Relaxed surfaces of KBF4 (P213)

Miller indices refer to the conventional cell with roughly a = 6.9 Å. A slab's termination, or an adsorbate's site, needn't be the most stable one. Unless it was free, the lattice is the bulk crystal's, which may come from another functional.

A (100) slab (8 B, 32 F and 8 K atoms), relaxed in r2SCAN with the first 22 atoms held:
48
Lattice="6.9077 0 0 0 6.9077 0 0 0 29.4912" pbc="T T F"
K 0.818 0.818 12.11
F 1.644 3.396 12.196
B 2.309 4.598 12.436
F 5.42 1.967 12.779
F 3.396 0.904 12.935
F 3.512 4.358 13.102
F 1.487 5.42 13.258
B 4.598 1.145 13.601
F 5.264 6.85 13.841
K 6.089 4.272 13.927
F 0.904 1.644 14.688
F 4.358 1.81 14.803
K 2.635 6.089 15.564
F 1.81 3.512 15.65
B 1.145 2.309 15.89
F 4.941 4.941 16.233
F 0.058 6.003 16.389
F 6.85 2.549 16.556
F 1.967 1.487 16.712
B 5.763 5.763 17.055
F 5.097 0.058 17.295
K 4.272 2.635 17.381
F 1.28 1.424 7.82
F 2.093 3.369 8.724
K 2.432 5.96 8.706
B 1.398 2.174 8.98
F 4.981 5.096 9.127
F 0.163 2.43 9.566
F 0.033 6.188 9.676
F 2.196 1.424 9.904
B 5.654 5.857 10.106
F 4.93 0.125 10.336
K 4.451 2.771 10.432
F 2.549 5.26 11.232
F 5.75 5.098 11.284
F 2.296 5.263 18.207
F 6.002 5.102 18.259
K 0.997 0.682 19.06
F 1.476 3.329 19.155
B 2.2 4.504 19.386
F 5.65 2.03 19.587
F 3.487 4.174 19.815
F 3.617 1.023 19.925
F 1.527 5.266 20.364
B 4.852 1.28 20.511
F 5.547 0.085 20.767
K 5.886 4.402 20.785
F 4.734 2.03 21.671

A (301) slab (20 B, 80 F and 20 K atoms), relaxed in r2SCAN with the first 58 atoms held:
120
Lattice="6.9077 0 0 0 21.844 0 0 0 29.8724" pbc="T T F"
K 0.818 13.624 12.149
F 1.967 21.541 12.357
F 6.85 0.754 12.545
F 1.487 11.074 12.509
K 2.635 4.426 12.723
F 0.904 7.038 12.671
F 2.549 18.119 12.723
F 4.358 7.16 12.833
F 4.941 3.125 12.995
F 3.396 13.445 12.959
F 1.644 16.042 13.045
F 5.42 14.502 13.146
K 4.272 0.575 13.355
F 0.058 4.083 13.479
F 5.264 12.245 13.514
B 4.598 13.462 13.666
B 2.309 17.107 13.654
B 5.763 3.645 14.035
B 1.145 7.29 14.022
F 1.81 8.507 14.174
F 3.512 16.669 14.209
K 0.818 20.177 14.333
F 1.967 6.25 14.542
F 5.097 4.71 14.643
F 6.85 7.307 14.729
F 1.487 17.627 14.693
F 2.549 2.828 14.908
K 2.635 10.979 14.908
F 0.904 13.592 14.855
F 6.003 2.633 14.965
F 4.358 13.713 15.018
K 6.089 16.326 14.965
F 3.396 19.998 15.143
F 1.644 0.751 15.23
F 4.941 9.678 15.179
F 5.42 21.055 15.331
K 4.272 7.128 15.539
F 0.058 10.636 15.663
F 5.264 18.798 15.698
B 2.309 1.816 15.838
B 4.598 20.015 15.851
B 5.763 10.198 16.219
B 1.145 13.843 16.206
F 3.512 1.378 16.394
F 1.81 15.06 16.359
K 0.818 4.886 16.518
F 1.967 12.803 16.726
F 5.097 11.263 16.827
F 1.487 2.336 16.878
F 6.85 13.86 16.914
F 0.904 20.145 17.039
K 6.089 1.035 17.149
F 6.003 9.186 17.149
F 4.358 20.267 17.202
F 3.396 4.707 17.328
F 4.941 16.231 17.364
F 5.42 5.764 17.515
K 4.272 13.681 17.724
K 0.759 0.584 8.038
F 5.084 1.434 8.377
F 1.971 5.195 8.442
F 3.28 21.818 8.454
F 1.16 3.063 8.678
F 5.404 21.078 8.849
B 4.529 0.305 9.02
B 1.879 4.11 9.299
F 3.128 3.669 9.72
K 0.947 7.19 10.069
F 4.352 0.598 10.378
F 1.123 4.509 10.442
F 0.959 0.634 10.515
K 5.712 3.136 10.463
F 2.165 11.788 10.46
F 1.414 9.642 10.743
K 2.93 19.641 10.727
F 3.358 6.735 10.826
F 5.239 18.321 10.788
F 5.383 7.833 10.894
F 0.259 19.514 11.161
B 2.167 10.692 11.308
F 5.244 5.603 11.386
B 4.584 6.839 11.487
F 3.447 10.27 11.631
B 5.975 19.034 11.73
B 1.169 0.775 11.893
F 1.866 1.956 12.138
F 5.191 20.142 12.166
K 5.989 9.731 12.762
F 6.282 18.254 12.846
F 2.828 9.051 17.026
K 2.535 17.574 17.111
F 5.32 3.505 17.735
F 1.737 7.163 17.706
B 4.623 4.686 17.979
B 2.521 8.271 18.143
F 6.901 17.035 18.241
B 1.13 20.466 18.385
F 1.79 21.702 18.486
B 5.621 16.613 18.564
F 3.712 7.791 18.712
F 1.93 19.472 18.979
F 6.812 20.57 19.046
K 6.384 7.664 19.146
F 1.785 8.984 19.084
F 4.868 17.663 19.13
F 4.577 0.952 19.43
K 2.258 2.325 19.41
F 4.413 4.827 19.357
F 5.619 15.517 19.413
F 0.898 4.863 19.495
K 4.4 20.115 19.803
F 6.582 1.792 20.152
B 5.332 1.351 20.574
B 1.075 5.156 20.853
F 1.95 6.227 21.023
F 4.614 2.398 21.194
F 5.425 0.266 21.43
F 6.734 5.487 21.419
F 1.63 4.027 21.495
K 4.213 4.877 21.834

A (310) slab (20 B, 80 F and 20 K atoms), relaxed in r2SCAN with the first 59 atoms held:
120
Lattice="6.9077 0 0 0 21.844 0 0 0 29.8685" pbc="T T F"
F 2.549 3.904 12.004
F 5.264 8.485 12.149
K 0.818 10.404 12.433
F 1.644 17.691 12.721
F 1.487 2.033 12.793
F 3.396 9.649 12.775
B 1.145 13.843 12.858
B 4.598 9.093 13.214
F 6.85 13.287 13.296
F 4.941 20.903 13.279
F 5.097 5.245 13.351
K 4.272 12.532 13.639
F 5.42 10.133 13.734
F 1.81 14.451 13.923
F 3.512 17.136 13.92
B 2.309 17.843 13.938
F 0.904 8.22 14.031
K 6.089 16.326 14.1
F 6.003 19.032 14.067
K 2.635 0.057 14.157
F 4.358 8.163 14.225
F 2.549 19.195 14.189
F 5.264 1.932 14.333
B 5.763 20.383 14.319
F 0.058 21.091 14.336
F 1.967 6.25 14.523
K 0.818 3.851 14.617
F 1.644 11.138 14.905
F 3.396 3.096 14.96
B 1.145 7.29 15.042
F 1.487 17.324 14.977
B 4.598 2.54 15.398
F 6.85 6.734 15.481
F 4.941 14.35 15.463
F 5.097 20.536 15.535
K 4.272 5.979 15.823
F 5.42 3.58 15.918
F 1.81 7.898 16.107
F 3.512 10.583 16.105
B 2.309 11.29 16.122
F 0.904 1.667 16.215
K 6.089 9.773 16.284
F 6.003 12.479 16.252
K 2.635 15.348 16.341
F 4.358 1.61 16.41
F 2.549 12.642 16.373
B 5.763 13.83 16.503
F 0.058 14.538 16.52
F 5.264 17.223 16.518
F 1.967 21.541 16.707
K 0.818 19.142 16.802
F 1.644 4.585 17.09
F 3.396 18.386 17.144
B 1.145 0.737 17.227
F 1.487 10.77 17.162
F 4.941 7.797 17.648
F 6.85 0.181 17.665
F 5.097 13.983 17.72
K 4.272 21.269 18.008
F 5.815 21.583 7.721
F 3.75 0.699 7.999
K 1.225 1.145 8.274
B 4.951 0.35 8.631
F 5.586 1.518 9.116
F 4.681 21.345 9.718
F 5.501 15.323 9.868
F 1.905 19.377 9.916
F 0.706 21.343 10.108
K 0.954 16.847 10.338
F 1.616 2.407 10.536
F 3.536 16.332 10.489
B 1.119 20.184 10.769
B 4.745 15.779 10.938
F 5.194 5.587 11.088
F 6.9 19.447 11.149
K 4.234 19.211 11.369
F 5.48 16.84 11.565
F 3.481 1.816 11.73
B 2.303 2.553 11.745
K 6.007 1.192 11.776
F 0.88 14.779 11.867
F 4.523 14.778 11.882
F 1.892 20.554 11.872
F 6.258 3.783 12.043
K 2.906 6.401 12.079
B 5.911 5.126 12.188
F 1.948 12.795 12.33
F 0.177 5.874 12.363
B 4.592 17.821 17.583
F 3.674 4.188 18.08
F 5.425 18.839 18.136
F 1.804 1.348 18.293
B 2.411 4.761 18.258
K 6.23 3.488 18.429
F 2.563 6.124 18.502
K 2.492 8.668 18.539
F 1.361 16.241 18.638
F 4.34 16.869 18.567
F 6.806 8.378 18.814
F 6.008 6.221 18.929
B 5.661 7.559 18.867
F 1.758 4.147 19.344
F 1.568 19.53 19.387
F 4.777 1.554 19.638
F 0.533 14.436 19.799
F 4.838 7.948 19.913
B 1.121 15.701 19.901
K 4.847 14.917 20.09
F 2.745 21.25 20.326
F 3.551 19.13 20.486
B 2.384 19.897 20.484
F 2.316 15.608 20.624
F 0.193 16.536 20.595
F 5.854 21.629 20.617
B 5.525 1.131 20.775
K 2.372 1.947 20.76
F 6.688 1.919 20.821
K 6.176 19.009 20.753
F 1.663 19.723 21.659
F 4.754 1.336 21.907

A (301) slab (20 B, 80 F and 20 K atoms), relaxed in r2SCAN with the first 60 atoms held:
120
Lattice="6.9077 0 0 0 21.844 0 0 0 30.9079" pbc="T T F"
F 2.549 15.934 12.149
F 1.644 13.858 12.471
F 0.058 1.899 12.904
F 5.264 10.061 12.939
B 4.598 11.278 13.092
B 2.309 14.922 13.079
B 1.145 5.105 13.447
B 5.763 1.461 13.46
F 1.81 6.322 13.6
F 3.512 14.484 13.635
K 0.818 17.993 13.759
F 1.967 4.066 13.967
F 5.097 2.525 14.068
F 1.487 15.442 14.119
F 6.85 5.123 14.155
F 2.549 0.644 14.333
K 2.635 8.795 14.333
F 0.904 11.407 14.28
F 6.003 0.449 14.39
F 4.358 11.529 14.443
K 6.089 14.142 14.39
F 4.941 7.494 14.605
F 3.396 17.814 14.569
F 1.644 20.411 14.655
F 5.42 18.871 14.756
K 4.272 4.943 14.965
F 0.058 8.452 15.089
F 5.264 16.614 15.124
B 4.598 17.831 15.276
B 2.309 21.476 15.263
B 5.763 8.014 15.644
B 1.145 11.659 15.632
F 1.81 12.875 15.784
F 3.512 21.037 15.819
K 0.818 2.702 15.943
F 1.967 10.619 16.152
F 1.487 0.152 16.303
F 5.097 9.079 16.252
F 6.85 11.676 16.339
F 2.549 7.197 16.518
K 2.635 15.348 16.518
F 0.904 17.96 16.465
F 6.003 7.002 16.575
F 4.358 18.082 16.627
K 6.089 20.695 16.575
F 3.396 2.523 16.753
F 1.644 5.12 16.84
F 4.941 14.047 16.789
F 5.42 3.58 16.941
K 4.272 11.497 17.149
F 5.264 1.323 17.308
F 0.058 15.005 17.273
B 2.309 6.185 17.448
B 4.598 2.54 17.461
B 5.763 14.567 17.829
B 1.145 18.212 17.816
F 3.512 5.747 18.004
F 1.81 19.429 17.969
F 5.097 15.632 18.437
F 6.003 13.555 18.759
F 2.324 2.986 7.969
F 1.371 0.908 8.199
B 2.085 1.916 8.816
F 3.28 1.435 9.383
K 1.058 5.002 9.47
K 5.964 0.974 9.811
F 1.264 2.408 9.902
F 2.108 9.58 10.085
F 5.397 5.674 10.157
F 0.315 20.425 10.152
F 3.434 4.478 10.369
F 1.311 7.449 10.356
F 5.443 3.457 10.704
B 4.729 4.649 10.86
B 2.002 8.513 10.959
F 3.243 8.099 11.436
B 0.839 20.35 11.432
K 0.94 11.544 11.629
F 1.75 19.283 11.579
F 1.52 21.536 11.744
K 2.581 2.224 12.135
F 0.908 4.857 12.096
K 5.852 7.512 12.099
F 1.208 8.94 12.077
F 4.654 5.01 12.216
F 6.677 20.13 12.338
F 4.944 0.928 12.412
F 3.382 11.212 12.413
F 5.411 12.302 12.557
K 3.992 20.308 12.927
K 0.538 9.181 17.981
F 1.957 17.187 18.351
F 1.49 6.718 18.496
F 6.836 18.277 18.495
F 3.223 9.359 18.57
F 1.2 2.636 18.692
K 2.398 0.133 18.808
F 4.362 2.788 18.812
K 6.035 5.422 18.773
F 4.662 20.55 18.831
F 4.974 7.954 19.164
F 5.204 10.207 19.329
K 4.394 17.945 19.279
B 4.293 9.139 19.476
F 6.696 21.39 19.472
B 5.456 20.976 19.948
B 1.275 2.996 20.048
F 1.989 4.188 20.204
F 6.888 3.167 20.538
F 4.765 0.196 20.551
F 1.943 1.971 20.751
F 3.769 9.064 20.756
F 5.562 19.909 20.823
F 4.718 5.237 21.006
K 2.511 6.672 21.097
K 4.512 2.643 21.438
F 6.733 6.21 21.525
B 5.539 5.729 22.092
F 4.825 6.737 22.709
F 5.777 4.659 22.939

A (210) slab (16 B, 64 F and 16 K atoms), relaxed in r2SCAN with the first 42 atoms held:
96
Lattice="6.9077 0 0 0 15.446 0 0 0 29.565" pbc="T T F"
F 5.42 11.906 12.205
F 1.487 3.754 12.419
F 0.904 10.054 12.77
F 4.358 10.025 12.971
F 1.644 13.067 13.223
F 4.941 0.88 13.321
F 1.967 8.174 13.535
B 1.145 9.277 13.903
K 2.635 1.991 14.049
F 5.264 3.872 13.958
K 0.818 5.812 13.968
F 0.058 1.215 14.341
B 5.763 0.512 14.424
F 3.396 5.113 14.414
F 6.85 8.789 14.415
B 2.309 13.39 14.406
F 6.003 14.585 14.366
F 3.512 12.687 14.489
F 2.549 14.763 14.463
K 6.089 11.91 14.781
B 4.598 4.625 14.927
K 4.272 8.089 14.861
F 1.81 10.029 14.871
F 5.42 5.728 15.294
F 1.487 13.022 15.509
F 5.097 0.835 15.607
F 0.904 3.876 15.859
F 4.358 3.847 16.06
F 1.644 6.888 16.312
F 4.941 10.147 16.41
F 1.967 1.995 16.624
B 1.145 3.098 16.992
F 5.264 13.14 17.048
K 2.635 11.259 17.138
K 0.818 15.08 17.057
F 0.058 10.482 17.43
F 6.85 2.61 17.505
F 6.003 8.406 17.455
B 5.763 9.779 17.513
F 3.396 14.381 17.503
K 4.272 1.911 17.95
F 1.81 3.851 17.96
F 5.768 0.672 7.731
F 3.696 1.646 7.882
K 1.172 2.152 8.063
B 4.901 1.394 8.553
F 5.528 2.625 8.87
F 4.64 0.699 9.744
F 0.638 0.806 10.13
F 1.598 3.694 10.134
F 5.286 6.988 10.112
F 1.867 14.297 10.231
F 5.221 10.078 10.843
K 0.844 11.911 11.008
B 1.062 15.21 10.952
K 3.002 7.912 11.077
F 0.339 7.523 11.187
B 2.319 4.007 11.292
F 2.681 5.349 11.298
B 6.046 6.805 11.262
F 3.382 11.325 11.338
F 3.434 3.179 11.408
F 6.847 14.509 11.422
K 6.004 2.821 11.523
F 6.344 5.45 11.46
K 4.181 14.355 11.736
B 4.593 10.806 11.841
F 1.814 0.295 11.999
F 5.296 7.249 12.384
F 3.623 6.507 17.413
B 2.414 7.215 17.448
F 2.681 8.58 17.443
K 6.26 5.834 17.768
B 4.597 13.888 18.018
F 5.432 14.974 18.407
F 1.704 6.849 18.612
F 5.064 10.113 18.678
F 4.346 13.095 19.135
F 4.804 4.183 19.292
F 1.553 0.368 19.53
F 1.751 11.614 19.721
F 2.692 2.222 20.235
K 2.41 4.839 20.283
F 6.726 4.659 20.42
F 5.829 2.542 20.518
B 5.542 3.907 20.483
F 3.557 0.157 20.64
B 2.371 0.894 20.565
K 4.479 11.252 20.891
B 1.078 11.792 20.943
F 0.31 12.98 20.903
K 6.185 15.407 20.998
F 0.2 10.73 21.186
F 4.772 4.296 21.567
F 1.667 0.84 21.759
F 2.044 11.868 21.955

A (210) slab (24 B, 96 F and 24 K atoms), relaxed in r2SCAN with the first 51 atoms held:
144
Lattice="6.9077 0 0 0 15.446 0 0 0 35.7434" pbc="T T F"
K 6.089 11.91 14.781
B 4.598 4.625 14.927
K 4.272 8.089 14.861
F 1.81 10.029 14.871
F 5.42 5.728 15.294
F 1.487 13.022 15.509
F 5.097 0.835 15.607
F 0.904 3.876 15.859
F 4.358 3.847 16.06
F 1.644 6.888 16.312
F 4.941 10.147 16.41
F 1.967 1.995 16.624
B 1.145 3.098 16.992
F 5.264 13.14 17.048
K 2.635 11.259 17.138
K 0.818 15.08 17.057
F 0.058 10.482 17.43
F 6.85 2.61 17.505
B 2.309 7.211 17.495
F 6.003 8.406 17.455
B 5.763 9.779 17.513
F 3.396 14.381 17.503
F 3.512 6.508 17.578
F 2.549 8.584 17.553
K 6.089 5.732 17.87
K 4.272 1.911 17.95
F 1.81 3.851 17.96
B 4.598 13.892 18.016
F 5.42 14.995 18.383
F 1.487 6.844 18.598
F 5.097 10.103 18.696
F 0.904 13.144 18.948
F 4.358 13.115 19.149
F 1.644 0.71 19.401
F 4.941 3.969 19.499
F 1.967 11.263 19.714
F 5.264 6.962 20.137
K 0.818 8.902 20.147
B 1.145 12.366 20.081
K 2.635 5.08 20.227
F 6.003 2.228 20.544
F 0.058 4.304 20.519
B 2.309 1.033 20.584
F 2.549 2.406 20.642
B 5.763 3.601 20.602
F 3.396 8.202 20.593
F 6.85 11.878 20.594
F 3.512 0.33 20.667
K 4.272 11.178 21.04
F 1.81 13.118 21.049
K 6.089 15 20.959
F 3.915 1.633 7.627
F 5.857 0.46 8.018
K 1.404 1.648 8.432
B 4.974 1.415 8.513
F 5.688 2.617 8.716
F 4.436 0.999 9.754
F 1.686 14.776 10.022
F 5.453 10.944 10.111
F 1.373 3.703 10.235
F 5.057 6.884 10.154
F 3.634 12.319 10.416
F 0.281 1.006 10.719
K 2.687 7.793 10.882
B 4.451 11.321 10.993
K 0.971 11.895 10.991
F 0.049 7.786 11.078
B 0.964 15.297 11.112
B 5.82 7.009 11.311
F 3.622 10.241 11.325
K 5.732 3.127 11.384
B 2.038 3.935 11.439
F 3.172 3.123 11.529
F 0.04 14.331 11.535
F 2.386 5.283 11.552
K 4.281 14.567 11.688
F 6.222 5.741 11.77
F 1.863 0.174 12.128
F 5.053 11.864 12.152
F 5.02 7.607 12.317
F 1.189 3.593 12.522
F 0.707 10.119 12.88
F 5.168 1.051 13.319
F 1.928 12.873 13.256
F 1.964 8.261 13.427
B 1.107 9.283 13.923
F 5.244 3.879 13.95
K 0.852 5.783 14.019
K 2.659 1.874 14.07
F 5.817 14.536 14.298
F 3.398 5.138 14.422
B 5.806 0.48 14.452
F 6.889 8.688 14.497
B 2.468 13.233 14.493
F 2.842 14.57 14.492
F 0.207 0.949 14.558
F 3.556 12.409 14.789
B 4.602 7.716 21.105
F 5.427 8.819 21.466
F 1.497 0.666 21.702
F 5.1 3.928 21.783
F 0.804 6.835 21.948
F 4.364 6.939 22.235
F 4.716 13.338 22.537
F 1.531 9.769 22.653
F 2.052 5.138 22.841
F 5.396 1.077 23.112
B 1.082 6.14 23.117
K 0.819 2.775 23.193
F 5.792 11.591 23.546
K 2.371 14.167 23.49
F 3.509 2.316 23.596
F 6.852 5.489 23.606
F 2.601 11.544 23.608
B 5.531 12.956 23.642
F 6.707 13.697 23.573
F 3.56 9.48 23.692
B 2.35 10.178 23.724
K 6.183 9.011 24.012
B 4.627 1.665 24.114
K 4.35 5.033 24.073
F 1.567 7.012 24.092
F 5.451 2.628 24.771
F 4.827 13.239 24.819
F 1.683 9.899 24.936
F 4.216 0.695 25.029
F 4.781 7.273 25.492
F 1.559 3.257 25.813
F 1.544 14.806 25.956
F 2.784 5.135 26.272
K 2.325 7.749 26.473
F 5.877 5.669 26.704
B 5.502 7.012 26.697
F 6.638 7.837 26.684
B 2.382 3.879 26.778
F 3.517 3.102 27.017
K 4.364 14.552 27.031
F 0.062 0.59 27.237
B 0.885 14.88 27.198
K 6.171 3.114 27.281
F 0.051 13.776 27.379
F 4.681 7.32 27.768
F 1.648 4.056 27.948
F 1.863 14.942 28.194
